Relaxed point defects in MgTe (F-43m)

Each is one defect in a periodic cell, named by the atoms that it adds and removes. Nearby atoms may have rearranged, and its site needn't be the most stable one. Unless it was free, the lattice is the bulk crystal's, which may come from another functional.

One interstitial C atom (CMg27Te27, charge +1, atomic moments summing to 0.6 μB), relaxed in r2SCAN+rVV10:
55
Lattice="9.662 0 -9.662 0 9.662 -9.662 9.662 9.662 0" pbc="T T T"
Te 12.287 11.224 -17.879
C 10.321 11.229 -17.693
Te 14.524 14.549 -17.719
Te 17.665 17.739 -17.68
Te 11.152 14.365 -14.61
Te 11.184 8.077 -14.515
Te 7.976 11.184 -14.518
Te 17.667 14.534 -14.498
Te 14.361 17.671 -14.502
Te 14.58 11.337 -14.371
Mg 12.822 6.478 -12.935
Mg 12.783 12.907 -12.886
Mg 9.693 16.096 -12.909
Mg 16.008 16.106 -12.896
Mg 9.585 9.666 -12.848
Te 4.921 11.252 -11.425
Te 11.193 4.87 -11.346
Te 7.988 8.016 -11.283
Te 14.448 8.049 -11.298
Te 11.221 11.26 -11.281
Te 17.682 11.359 -11.27
Te 8.043 14.513 -11.298
Te 14.375 14.536 -11.283
Te 11.158 17.823 -11.207
Mg 9.608 6.447 -9.657
Mg 6.452 9.674 -9.683
Mg 12.84 9.663 -9.676
Mg 9.627 12.887 -9.679
Mg 15.995 12.918 -9.697
Mg 12.774 16.147 -9.675
Mg 9.53 0.16 -9.539
Te 8.026 4.78 -8.101
Te 4.853 8.017 -8.072
Te 11.227 8.047 -8.08
Te 8.023 11.275 -8.064
Te 14.448 11.269 -8.077
Te 11.23 14.496 -8.062
Mg 9.527 3 -6.571
Mg 12.765 6.4 -6.457
Mg 9.632 9.656 -6.461
Mg 6.464 12.891 -6.452
Mg 12.853 12.884 -6.473
Mg 9.613 16.087 -6.481
Mg 6.488 6.389 -6.447
Mg 15.973 9.621 -6.434
Mg 3.589 9.368 -6.036
Te 4.785 4.86 -4.861
Te 11.238 11.281 -4.869
Te 8.045 8.044 -4.836
Mg 6.5 3.272 -3.336
Mg 9.615 12.877 -3.296
Mg 6.506 9.632 -3.151
Mg 12.792 9.66 -3.234
Mg 3.643 3.646 -0.513
Mg 6.477 6.506 -0.044

One interstitial C atom (CMg27Te27, charge +3, atomic moments summing to 0.5 μB), relaxed in r2SCAN+rVV10:
55
Lattice="9.662 0 -9.662 0 9.662 -9.662 9.662 9.662 0" pbc="T T T"
Te 14.537 14.423 -17.789
Te 11.349 11.248 -17.732
Te 17.718 17.64 -17.718
Te 14.534 11.212 -14.55
Te 17.789 14.424 -14.551
Te 11.314 8.005 -14.524
Te 8.119 11.268 -14.441
Te 14.242 17.326 -14.26
Te 11.596 14.773 -14.208
C 13.355 15.619 -13.374
Mg 6.8 6.415 -12.88
Mg 9.751 9.569 -12.895
Mg 12.863 12.526 -12.891
Te 14.202 14.755 -11.632
Te 11.315 4.781 -11.319
Te 14.519 8.009 -11.314
Te 4.884 11.222 -11.317
Te 17.718 11.264 -11.348
Te 8.072 14.45 -11.291
Te 8.11 8.086 -11.227
Te 11.227 11.208 -11.219
Te 11.202 17.786 -11.203
Mg 9.758 6.417 -9.757
Mg 12.912 9.582 -9.74
Mg 3.268 12.84 -9.749
Mg 9.612 0.039 -9.624
Mg 3.095 6.559 -9.566
Mg 6.46 9.679 -9.639
Mg 9.64 12.871 -9.639
Mg 6.731 2.981 -9.455
Te 8.106 4.894 -8.059
Te 4.88 8.017 -8.084
Te 11.225 8.099 -8.12
Te 14.463 11.26 -8.093
Te 11.304 14.441 -8.077
Te 8.041 11.284 -8.045
Mg 12.859 6.414 -6.811
Mg 6.737 0.241 -6.71
Mg 9.511 2.982 -6.691
Mg 0.072 6.396 -6.459
Mg 3.263 9.581 -6.461
Mg 9.637 9.684 -6.461
Mg 6.444 12.875 -6.451
Mg 3.23 3.235 -6.422
Mg 6.42 6.441 -6.411
Te 4.861 4.798 -4.856
Te 8.072 8.04 -4.874
Te 11.313 11.227 -4.884
Mg 3.253 6.398 -3.254
Mg 6.443 9.599 -3.261
Mg 9.742 12.845 -3.272
Mg 6.426 3.237 -3.222
Mg 3.12 0.061 -3.125
Mg 9.545 6.576 -3.088
Mg 6.446 6.402 -0.065

One interstitial Fe atom (FeMg27Te27, charge +2, atomic moments summing to 3.7 μB), relaxed in r2SCAN+rVV10:
55
Lattice="9.662 0 -9.662 0 9.662 -9.662 9.662 9.662 0" pbc="T T T"
Te 11.286 11.273 -17.726
Te 14.474 14.501 -17.663
Te 17.66 17.739 -17.727
Mg 12.832 9.647 -16.105
Mg 9.738 12.875 -16.1
Mg 19.225 16.138 -16.121
Te 11.215 8.031 -14.5
Te 8.08 11.315 -14.487
Te 14.479 11.363 -14.481
Te 11.554 14.498 -14.46
Fe 14.47 14.505 -14.46
Te 17.405 14.497 -14.503
Te 14.484 17.661 -14.484
Mg 12.848 6.437 -12.899
Mg 9.644 9.663 -12.912
Mg 19.217 12.873 -12.869
Mg 9.732 16.141 -12.841
Mg 6.479 6.628 -12.693
Mg 12.828 12.7 -12.661
Te 11.207 4.833 -11.315
Te 14.463 8.048 -11.295
Te 4.834 11.304 -11.293
Te 8.08 14.51 -11.297
Te 14.489 14.501 -11.313
Te 8.105 8.123 -11.183
Te 11.196 11.196 -11.183
Te 17.673 11.273 -11.242
Te 11.294 17.746 -11.235
Mg 12.828 3.219 -9.712
Mg 6.362 9.665 -9.658
Mg 9.646 12.925 -9.651
Mg 9.644 0.011 -9.648
Mg 6.468 3.216 -9.597
Mg 9.65 6.394 -9.65
Mg 3.177 6.466 -9.601
Mg 12.932 9.662 -9.642
Te 11.197 8.118 -8.113
Te 8.095 11.2 -8.115
Te 8.082 4.832 -7.992
Te 4.832 8.045 -8.009
Te 14.465 11.303 -8.015
Te 11.215 14.509 -8.006
Mg 12.832 6.624 -6.612
Mg 6.465 12.711 -6.638
Mg 6.465 0.053 -6.444
Mg 3.189 3.252 -6.409
Mg 6.446 6.436 -6.401
Mg 9.65 9.663 -6.394
Te 4.816 4.843 -4.821
Te 8.08 8.031 -4.804
Te 11.215 11.314 -4.818
Mg 3.171 0.05 -3.201
Mg 6.446 3.255 -3.234
Mg 6.464 9.646 -3.198
Mg 6.456 6.466 -0.046

One interstitial Fe atom (FeMg27Te27, charge +4, atomic moments summing to 3.7 μB), relaxed in r2SCAN+rVV10:
55
Lattice="9.662 0 -9.662 0 9.662 -9.662 9.662 9.662 0" pbc="T T T"
Te 11.302 11.286 -17.698
Te 14.513 14.468 -17.713
Te 17.702 17.686 -17.707
Mg 9.663 6.447 -16.079
Mg 12.863 9.653 -16.069
Te 11.257 8.04 -14.481
Te 14.502 11.254 -14.507
Te 17.711 14.469 -14.513
Te 8.046 11.286 -14.443
Te 11.346 14.584 -14.399
Te 14.401 17.643 -14.399
Mg 9.67 3.257 -12.884
Mg 6.638 6.456 -12.881
Mg 12.867 6.459 -12.874
Mg 9.672 9.654 -12.875
Mg 16.067 9.652 -12.87
Mg 12.872 12.691 -12.87
Fe 12.874 16.11 -12.874
Te 11.263 4.83 -11.267
Te 14.478 8.038 -11.266
Te 17.696 11.284 -11.306
Te 14.4 14.583 -11.345
Te 11.351 17.644 -11.346
Te 8.055 8.083 -11.233
Te 4.854 11.298 -11.225
Te 11.237 11.255 -11.236
Te 8.035 14.472 -11.23
Mg 12.879 3.262 -9.67
Mg 16.074 6.448 -9.669
Mg 9.677 6.462 -9.677
Mg 12.877 9.652 -9.675
Mg 6.529 3.139 -9.556
Mg 6.445 9.695 -9.632
Mg 9.639 12.881 -9.634
Mg 9.54 0.131 -9.541
Mg 3.204 6.455 -9.445
Te 11.239 8.08 -8.056
Te 8.041 4.877 -8.041
Te 4.846 8.082 -8.021
Te 8.046 11.27 -8.036
Te 14.444 11.285 -8.047
Te 11.234 14.472 -8.028
Mg 12.886 6.456 -6.636
Mg 6.545 0.131 -6.545
Mg 9.558 3.143 -6.525
Mg 3.203 3.257 -6.413
Mg 6.406 6.46 -6.402
Mg 9.643 9.692 -6.441
Mg 6.443 12.877 -6.444
Te 4.816 4.83 -4.815
Te 8.028 8.081 -4.845
Te 11.236 11.294 -4.849
Mg 3.218 0.229 -3.208
Mg 6.414 3.261 -3.198
Mg 9.451 6.458 -3.198

One interstitial Fe atom (FeMg27Te27, atomic moments summing to 2.3 μB), relaxed in r2SCAN+rVV10:
55
Lattice="9.662 0 -9.662 0 9.662 -9.662 9.662 9.662 0" pbc="T T T"
Te 14.545 14.447 -17.771
Te 11.296 11.294 -17.691
Te 17.708 17.69 -17.706
Mg 12.995 15.994 -16.094
Mg 16.119 19.316 -16.118
Te 11.282 8.045 -14.495
Te 14.539 11.222 -14.534
Te 8.062 11.256 -14.495
Te 17.772 14.446 -14.544
Te 11.195 14.555 -14.436
Te 14.445 17.784 -14.446
Fe 13.363 15.602 -13.367
Mg 12.984 12.89 -12.982
Mg 16.091 15.991 -12.998
Mg 9.672 9.646 -12.866
Mg 6.45 12.873 -12.894
Te 11.279 4.824 -11.279
Te 8.026 7.987 -11.336
Te 14.497 8.043 -11.279
Te 4.858 11.268 -11.264
Te 11.329 11.29 -11.329
Te 17.697 11.291 -11.293
Te 8.059 14.47 -11.272
Te 14.437 14.554 -11.194
Te 11.229 17.776 -11.22
Mg 6.446 3.211 -9.659
Mg 9.673 6.456 -9.676
Mg 6.477 9.624 -9.695
Mg 12.866 9.645 -9.672
Mg 9.699 12.852 -9.695
Mg 9.608 0.066 -9.604
Mg 3.166 6.503 -9.597
Te 8.06 4.831 -8.062
Te 8.092 11.233 -8.09
Te 14.496 11.255 -8.061
Te 11.275 14.469 -8.053
Te 11.332 7.987 -8.027
Te 4.854 8.061 -8.047
Mg 9.697 9.624 -6.473
Mg 6.466 12.857 -6.466
Mg 3.237 3.21 -6.445
Mg 9.657 3.214 -6.446
Mg 0.031 6.43 -6.447
Mg 6.446 6.428 -6.443
Mg 3.231 9.641 -6.44
Te 11.271 11.267 -4.854
Te 4.84 4.82 -4.835
Te 8.052 8.058 -4.849
Mg 3.178 0.061 -3.173
Mg 0.026 3.214 -3.233
Mg 3.229 6.43 -3.227
Mg 9.605 6.505 -3.158
Mg 6.444 9.638 -3.227
Mg 3.232 3.215 -0.024
Mg 6.45 6.429 -0.029

One interstitial Fe atom (FeMg27Te27, charge -2, atomic moments summing to 2.1 μB), relaxed in r2SCAN+rVV10:
55
Lattice="9.662 0 -9.662 0 9.662 -9.662 9.662 9.662 0" pbc="T T T"
Te 14.619 14.389 -17.905
Te 11.303 11.3 -17.692
Te 17.734 17.713 -17.712
Mg 9.715 12.936 -16.061
Mg 13.095 15.919 -16.145
Mg 16.101 19.307 -16.089
Mg 15.115 13.786 -15.154
Te 17.881 14.352 -14.66
Te 14.598 11.034 -14.584
Te 11.305 8.004 -14.519
Te 8.103 11.256 -14.51
Te 14.463 17.797 -14.475
Te 11.201 14.564 -14.377
Fe 13.647 15.263 -13.67
Mg 13.077 12.774 -13.071
Mg 16.129 15.89 -13.13
Mg 9.689 9.606 -12.879
Mg 6.474 12.843 -12.883
Te 8.033 7.921 -11.395
Te 11.359 11.241 -11.35
Te 11.301 4.779 -11.309
Te 14.54 8.012 -11.283
Te 4.878 11.209 -11.288
Te 17.703 11.302 -11.295
Te 8.099 14.444 -11.286
Te 14.375 14.564 -11.208
Te 11.232 17.768 -11.234
Mg 9.698 6.439 -9.711
Mg 6.598 9.637 -9.697
Mg 12.89 9.613 -9.678
Mg 3.275 12.84 -9.712
Mg 9.69 12.751 -9.678
Mg 16.057 12.939 -9.721
Mg 6.51 16.067 -9.699
Mg 9.638 0.069 -9.631
Mg 3.191 6.491 -9.606
Te 8.083 4.815 -8.085
Te 4.891 8.059 -8.097
Te 8.055 11.275 -8.073
Te 14.524 11.256 -8.091
Te 11.3 14.444 -8.088
Te 11.365 7.941 -8.045
Mg 9.676 9.655 -6.6
Mg 6.473 6.439 -6.471
Mg 3.246 9.599 -6.482
Mg 12.899 12.846 -6.462
Mg 9.714 16.058 -6.485
Te 4.873 4.797 -4.858
Te 8.099 8.058 -4.89
Te 11.287 11.214 -4.885
Mg 9.703 12.845 -3.289
Mg 3.21 0.013 -3.218
Mg 3.262 6.404 -3.236
Mg 9.605 6.489 -3.189
Mg 6.498 9.598 -3.236

One interstitial Fe atom (FeMg27Te27, charge -4), loosely relaxed in r2SCAN+rVV10:
55
Lattice="9.662 0 -9.662 0 9.662 -9.662 9.662 9.662 0" pbc="T T T"
Mg 16.042 16.091 -19.232
Te 14.49 14.38 -17.766
Te 17.706 17.727 -17.665
Te 11.276 11.393 -17.606
Mg 6.607 9.796 -16.05
Mg 13.019 16.001 -15.968
Mg 9.957 13.151 -15.819
Mg 15.073 14.039 -14.928
Te 14.88 17.627 -14.729
Te 11.307 8.03 -14.57
Te 14.438 11.212 -14.558
Te 17.936 14.381 -14.598
Te 8.201 11.408 -14.43
Te 11.277 14.889 -14.088
Fe 13.696 15.641 -13.326
Mg 6.635 6.356 -12.924
Mg 9.78 9.681 -12.873
Mg 16.031 9.719 -12.913
Mg 13.043 13.037 -12.92
Mg 12.97 18.247 -12.826
Te 4.697 10.969 -11.443
Te 11.32 4.727 -11.3
Te 8.194 8.034 -11.284
Te 14.489 8.037 -11.274
Te 11.378 11.336 -11.286
Te 17.691 11.324 -11.315
Te 14.832 14.34 -11.229
Te 7.848 14.398 -11.239
Te 10.701 17.865 -11.145
Mg 12.922 16.215 -10.71
Mg 6.477 9.646 -9.702
Mg 3.336 12.728 -9.745
Mg 9.758 6.403 -9.649
Mg 12.903 9.664 -9.626
Mg 9.614 12.819 -9.637
Mg 9.494 0.218 -9.474
Mg 6.598 3.213 -9.54
Te 4.676 7.945 -8.357
Te 11.394 14.523 -8.313
Te 7.99 11.269 -8.068
Te 11.368 7.981 -7.996
Te 14.562 11.274 -8.027
Te 8.183 4.847 -7.916
Mg 6.264 6.463 -6.625
Mg 3.302 9.592 -6.577
Mg 9.769 16.002 -6.59
Mg 9.625 9.684 -6.541
Mg 12.721 12.81 -6.525
Te 7.841 8.095 -4.976
Te 4.764 4.768 -4.917
Te 11.42 10.985 -4.829
Mg 9.797 12.713 -3.353
Mg 3.218 6.405 -3.252
Mg 6.278 3.09 -3.206
Mg 9.25 6.568 -3.127

One interstitial Fe atom (FeMg27Te27, charge -3, atomic moments summing to 1.6 μB), loosely relaxed in r2SCAN+rVV10:
55
Lattice="9.662 0 -9.662 0 9.662 -9.662 9.662 9.662 0" pbc="T T T"
Te 14.644 14.385 -17.916
Te 11.302 11.306 -17.692
Te 17.735 17.714 -17.717
Mg 13.085 15.885 -16.13
Mg 16.062 19.254 -16.06
Mg 9.722 12.944 -16.034
Mg 15.101 13.822 -15.128
Te 17.9 14.354 -14.665
Te 14.573 11.054 -14.561
Te 11.297 8.018 -14.523
Te 8.076 11.239 -14.524
Te 14.449 17.75 -14.46
Te 11.216 14.578 -14.434
Fe 13.654 15.278 -13.669
Mg 13.055 12.854 -13.053
Mg 16.12 15.871 -13.111
Mg 9.678 9.627 -12.877
Mg 6.476 12.833 -12.889
Mg 12.889 19.316 -12.89
Te 8.043 7.924 -11.396
Te 11.358 11.26 -11.353
Te 11.298 4.787 -11.3
Te 14.534 8.025 -11.287
Te 4.875 11.207 -11.285
Te 17.707 11.304 -11.291
Te 8.101 14.446 -11.296
Te 14.436 14.579 -11.224
Te 11.235 17.759 -11.236
Mg 9.675 6.433 -9.687
Mg 6.602 9.628 -9.702
Mg 12.881 9.631 -9.672
Mg 9.688 12.75 -9.679
Mg 3.279 12.849 -9.705
Mg 16.029 12.941 -9.73
Mg 6.508 16.075 -9.71
Mg 9.647 0.068 -9.634
Mg 3.219 6.464 -9.64
Te 8.064 4.791 -8.072
Te 11.375 7.936 -8.053
Te 4.885 8.059 -8.099
Te 14.53 11.24 -8.073
Te 8.064 11.26 -8.071
Te 11.307 14.448 -8.098
Mg 9.693 9.638 -6.599
Mg 6.473 6.437 -6.476
Mg 3.252 9.615 -6.479
Mg 12.9 12.838 -6.472
Mg 9.719 16.062 -6.49
Te 4.863 4.801 -4.854
Te 8.096 8.056 -4.886
Te 11.292 11.212 -4.878
Mg 9.704 12.85 -3.285
Mg 3.249 6.416 -3.234
Mg 9.634 6.464 -3.215
Mg 6.492 9.615 -3.243

One interstitial Fe atom (FeMg27Te27, charge -1, atomic moments summing to 2.7 μB), relaxed in r2SCAN+rVV10:
55
Lattice="9.662 0 -9.662 0 9.662 -9.662 9.662 9.662 0" pbc="T T T"
Te 14.602 14.4 -17.878
Te 11.311 11.273 -17.717
Te 17.739 17.69 -17.733
Mg 13.036 15.943 -16.21
Mg 9.684 12.869 -16.121
Mg 16.132 19.3 -16.129
Mg 15.151 13.799 -15.164
Te 14.56 11.095 -14.554
Te 17.87 14.381 -14.621
Te 11.304 8.007 -14.53
Te 8.092 11.235 -14.514
Te 14.466 17.775 -14.472
Te 11.195 14.535 -14.435
Fe 13.622 15.337 -13.625
Mg 16.208 15.931 -13.051
Mg 13.009 12.766 -13.009
Mg 9.698 9.603 -12.891
Mg 6.474 12.851 -12.9
Te 11.304 4.786 -11.31
Te 8.045 7.972 -11.349
Te 14.532 8.009 -11.301
Te 4.893 11.224 -11.29
Te 11.322 11.243 -11.322
Te 17.724 11.27 -11.307
Te 8.1 14.439 -11.294
Te 11.264 17.741 -11.261
Te 14.439 14.528 -11.197
Mg 9.657 0.032 -9.65
Mg 9.708 6.438 -9.716
Mg 12.892 9.606 -9.696
Mg 6.588 9.676 -9.655
Mg 3.27 12.839 -9.717
Mg 16.124 12.866 -9.685
Mg 6.5 16.064 -9.716
Mg 3.198 6.48 -9.61
Mg 9.654 12.754 -9.648
Te 8.092 4.815 -8.093
Te 4.895 8.047 -8.097
Te 11.336 7.977 -8.053
Te 14.519 11.234 -8.091
Te 11.303 14.439 -8.099
Te 8.018 11.314 -8.018
Mg 9.653 9.679 -6.583
Mg 6.472 6.427 -6.474
Mg 3.256 9.601 -6.484
Mg 12.907 12.85 -6.472
Mg 9.72 16.057 -6.495
Te 4.873 4.794 -4.87
Te 8.095 8.045 -4.893
Te 11.295 11.224 -4.891
Mg 3.258 6.399 -3.255
Mg 6.489 9.6 -3.251
Mg 9.714 12.838 -3.276
Mg 3.213 0.045 -3.211
Mg 9.606 6.483 -3.19

One interstitial Fe atom (FeMg27Te27, charge +1, atomic moments summing to 2.8 μB), loosely relaxed in r2SCAN+rVV10:
55
Lattice="9.662 0 -9.662 0 9.662 -9.662 9.662 9.662 0" pbc="T T T"
Te 11.323 11.225 -17.755
Te 17.758 17.659 -17.758
Te 14.488 14.488 -17.704
Mg 6.524 9.66 -16.184
Mg 16.108 12.897 -16.101
Te 11.289 8.035 -14.493
Te 8.084 11.252 -14.515
Te 14.505 11.275 -14.502
Te 11.29 14.489 -14.484
Te 17.707 14.494 -14.482
Te 14.509 17.746 -14.511
Fe 12.974 16.01 -12.97
Mg 6.48 6.478 -12.907
Mg 9.681 9.637 -12.887
Mg 12.875 12.787 -12.87
Mg 6.452 12.857 -12.913
Te 11.353 17.647 -11.358
Te 11.284 4.821 -11.282
Te 14.497 8.031 -11.287
Te 8.056 8.057 -11.267
Te 17.754 11.225 -11.321
Te 4.858 11.272 -11.272
Te 11.257 11.255 -11.254
Te 8.039 14.46 -11.275
Te 14.489 14.489 -11.287
Mg 6.531 3.136 -9.658
Mg 9.686 6.442 -9.687
Mg 12.888 9.633 -9.681
Mg 6.462 9.673 -9.655
Mg 9.66 12.878 -9.651
Mg 9.678 19.304 -9.677
Mg 3.236 6.421 -9.571
Te 8.079 4.817 -8.078
Te 11.271 8.051 -8.056
Te 14.515 11.248 -8.083
Te 4.866 8.047 -8.047
Te 8.049 11.287 -8.042
Te 11.281 14.466 -8.036
Mg 9.663 3.138 -6.531
Mg 3.256 3.198 -6.452
Mg 6.453 6.402 -6.453
Mg 12.912 6.472 -6.481
Mg 9.664 9.669 -6.46
Mg 0.019 6.418 -6.421
Mg 3.243 9.634 -6.428
Te 8.048 8.047 -4.866
Te 11.276 11.276 -4.857
Te 4.847 4.81 -4.843
Mg 3.266 0.078 -3.266
Mg 0.023 3.228 -3.241
Mg 3.235 6.415 -3.234
Mg 9.565 6.417 -3.236
Mg 6.429 9.632 -3.241
Mg 3.243 3.227 -0.022
Mg 6.423 6.415 -0.016

One interstitial Fe atom (FeMg27Te27, charge +3, atomic moments summing to 4.3 μB), relaxed in r2SCAN+rVV10:
55
Lattice="9.662 0 -9.662 0 9.662 -9.662 9.662 9.662 0" pbc="T T T"
Te 11.306 11.28 -17.696
Te 14.502 14.487 -17.705
Te 17.705 17.675 -17.71
Mg 9.679 6.444 -16.068
Mg 12.87 9.633 -16.062
Mg 16.102 12.885 -16.103
Te 11.273 8.038 -14.476
Te 14.505 11.268 -14.513
Te 17.705 14.487 -14.505
Te 8.052 11.274 -14.437
Te 11.346 14.596 -14.399
Te 14.396 17.656 -14.393
Mg 9.666 3.261 -12.876
Mg 6.645 6.474 -12.866
Mg 9.691 9.632 -12.873
Mg 16.053 9.632 -12.88
Mg 12.877 12.688 -12.876
Fe 12.872 16.114 -12.871
Te 11.261 4.833 -11.264
Te 14.472 8.037 -11.278
Te 17.687 11.281 -11.316
Te 14.402 14.591 -11.345
Te 11.348 17.648 -11.338
Te 8.064 8.097 -11.22
Te 4.857 11.307 -11.215
Te 11.24 11.27 -11.243
Te 8.036 14.475 -11.237
Mg 12.872 3.263 -9.666
Mg 9.679 6.44 -9.679
Mg 16.062 6.442 -9.683
Mg 12.87 9.63 -9.695
Mg 6.457 9.696 -9.623
Mg 9.646 12.877 -9.638
Mg 9.532 0.136 -9.541
Mg 6.535 3.118 -9.544
Mg 3.218 6.463 -9.432
Te 11.222 8.094 -8.063
Te 14.435 11.27 -8.052
Te 8.042 4.872 -8.042
Te 4.863 8.092 -8.018
Te 8.043 11.302 -8.035
Te 11.244 14.475 -8.03
Mg 6.551 0.128 -6.552
Mg 12.872 6.479 -6.642
Mg 9.55 3.126 -6.532
Mg 9.63 9.694 -6.45
Mg 3.211 3.246 -6.407
Mg 6.406 6.436 -6.401
Te 8.024 8.088 -4.857
Te 4.822 4.826 -4.819
Te 11.225 11.3 -4.847
Mg 3.21 0.246 -3.197
Mg 6.413 3.251 -3.207
Mg 3.209 6.421 -3.215
Mg 9.44 6.469 -3.203

One interstitial O atom (Mg27OTe27, charge -2), relaxed in r2SCAN+rVV10:
55
Lattice="9.662 0 -9.662 0 9.662 -9.662 9.662 9.662 0" pbc="T T T"
Te 14.5 14.49 -17.911
Te 11.27 11.277 -17.715
Te 17.719 17.721 -17.717
Mg 13.345 15.648 -15.65
Mg 15.648 13.339 -15.646
Te 11.26 8.065 -14.473
Te 14.489 11.082 -14.485
Te 8.069 11.257 -14.473
Te 11.078 14.499 -14.491
O 14.497 14.498 -14.499
Te 17.91 14.49 -14.497
Te 14.495 17.91 -14.497
Mg 13.345 13.356 -13.345
Mg 15.647 15.648 -13.345
Mg 12.882 6.445 -12.88
Mg 6.451 12.874 -12.874
Mg 9.653 9.649 -12.741
Te 7.943 7.936 -11.382
Te 11.349 11.345 -11.35
Te 11.262 4.851 -11.26
Te 14.476 8.066 -11.259
Te 4.853 11.256 -11.256
Te 17.72 11.274 -11.267
Te 8.07 14.473 -11.254
Te 11.27 17.725 -11.269
Te 14.488 14.498 -11.077
Mg 9.664 0.006 -9.66
Mg 9.661 6.583 -9.664
Mg 6.582 9.647 -9.671
Mg 12.74 9.649 -9.656
Mg 9.657 12.737 -9.657
Mg 6.454 3.207 -9.616
Mg 3.2 6.461 -9.613
Te 8.065 4.851 -8.066
Te 4.848 8.067 -8.063
Te 14.472 11.256 -8.072
Te 11.253 14.473 -8.071
Te 7.966 11.342 -7.963
Te 11.379 7.938 -7.947
Mg 9.671 9.646 -6.581
Mg 6.458 0.052 -6.46
Mg 9.614 3.208 -6.454
Mg 0.048 6.458 -6.459
Mg 3.204 9.619 -6.455
Mg 12.872 12.872 -6.454
Mg 6.445 6.444 -6.446
Te 11.256 11.256 -4.853
Te 4.831 4.819 -4.834
Te 8.064 8.065 -4.849
Mg 3.208 0.05 -3.208
Mg 0.052 3.205 -3.206
Mg 9.615 6.46 -3.201
Mg 6.46 9.618 -3.202
Mg 3.208 3.206 -0.05
Mg 6.461 6.458 -0.047

One interstitial O atom (Mg27OTe27), loosely relaxed in r2SCAN+rVV10:
55
Lattice="9.662 0 -9.662 0 9.662 -9.662 9.662 9.662 0" pbc="T T T"
Mg 16.033 16.002 -19.251
O 11.397 11.257 -18.939
Te 17.774 17.736 -17.917
Te 14.296 14.287 -17.795
Te 10.859 11.008 -16.993
Mg 12.899 16.068 -16.154
Mg 19.296 16.179 -16.183
Mg 16.231 19.293 -16.206
Mg 16.051 12.873 -16.139
Mg 12.978 9.578 -15.824
Te 17.682 14.529 -14.593
Te 14.565 17.694 -14.615
Te 11.248 7.957 -14.378
Te 8.069 11.243 -14.435
Te 14.563 11.299 -14.371
Te 11.322 14.606 -14.37
Mg 19.271 12.925 -12.958
Mg 6.446 12.881 -12.859
Mg 16.106 16.105 -12.923
Mg 9.683 9.642 -12.801
Mg 16.147 9.645 -12.775
Mg 12.905 12.911 -12.811
Mg 9.636 16.161 -12.791
Te 4.838 11.215 -11.354
Te 11.209 4.806 -11.284
Te 8.02 8.041 -11.259
Te 17.736 11.34 -11.259
Te 11.355 17.729 -11.301
Te 14.495 8.018 -11.228
Te 11.294 11.279 -11.233
Te 8.045 14.479 -11.243
Te 14.528 14.539 -11.234
Mg 9.671 6.463 -9.673
Mg 6.426 9.679 -9.671
Mg 6.456 3.24 -9.634
Mg 3.227 6.465 -9.633
Mg 12.912 9.665 -9.631
Mg 9.674 12.891 -9.632
Te 8.043 11.266 -8.053
Te 8.029 4.908 -8.034
Te 4.785 8.133 -8.016
Te 11.271 8.058 -8.046
Te 14.527 11.283 -8.029
Te 11.293 14.505 -8.034
Mg 3.233 3.221 -6.425
Mg 6.407 6.511 -6.421
Mg 9.657 9.667 -6.435
Mg 9.526 3.505 -6.202
Te 4.854 4.834 -4.823
Te 8.051 8.072 -4.797
Te 11.268 11.274 -4.834
Mg 12.935 9.606 -3.333
Mg 3.241 6.373 -3.147
Mg 0.325 0.283 -0.141
Mg 2.996 2.948 -0.14

One interstitial O atom (Mg27OTe27, charge +2), loosely relaxed in r2SCAN+rVV10:
55
Lattice="9.662 0 -9.662 0 9.662 -9.662 9.662 9.662 0" pbc="T T T"
Mg 9.601 9.928 -18.973
Te 14.682 14.494 -17.719
Te 17.634 17.754 -17.683
O 10.218 11.207 -17.608
Te 12.073 11.876 -17.403
Mg 19.314 16.152 -16.144
Te 11.382 13.636 -15.333
Te 11.247 8.225 -14.638
Te 7.767 11.116 -14.474
Te 17.743 14.577 -14.475
Te 14.198 17.568 -14.471
Te 14.799 11.244 -14.408
Mg 12.827 6.583 -13.021
Mg 12.895 12.637 -12.987
Mg 9.557 9.642 -12.933
Mg 15.979 16.069 -12.926
Te 11.183 4.989 -11.419
Te 7.929 8.04 -11.353
Te 14.26 14.477 -11.414
Te 14.504 8.017 -11.305
Te 11.207 11.212 -11.348
Te 8.142 14.455 -11.302
Te 4.827 11.316 -11.235
Te 17.757 11.301 -11.203
Te 11.346 18.025 -10.896
Mg 15.891 12.86 -9.821
Mg 9.519 6.446 -9.732
Mg 12.832 9.612 -9.724
Mg 6.494 9.697 -9.665
Mg 3.249 6.438 -9.585
Mg 9.755 12.868 -9.645
Te 7.88 4.779 -8.213
Te 11.19 7.988 -8.137
Te 8.141 11.247 -8.072
Te 14.406 11.23 -8.104
Te 4.96 8.027 -8.048
Te 11.276 14.517 -8.027
Mg 9.016 2.68 -6.881
Mg 12.825 6.359 -6.653
Mg 12.882 12.875 -6.454
Mg 6.497 6.365 -6.401
Mg 15.819 9.504 -6.431
Mg 9.734 9.651 -6.442
Mg 6.651 12.872 -6.427
Mg 3.602 9.56 -6.25
Te 4.785 4.866 -4.833
Te 8.188 7.971 -4.818
Te 11.266 11.294 -4.826
Mg 3.171 0.065 -3.184
Mg 6.394 3.274 -3.247
Mg 9.627 12.877 -3.249
Mg 6.607 9.577 -3.124
Mg 9.432 6.982 -2.612
Mg 3.47 3.717 -0.395
Mg 6.53 6.465 -0.064
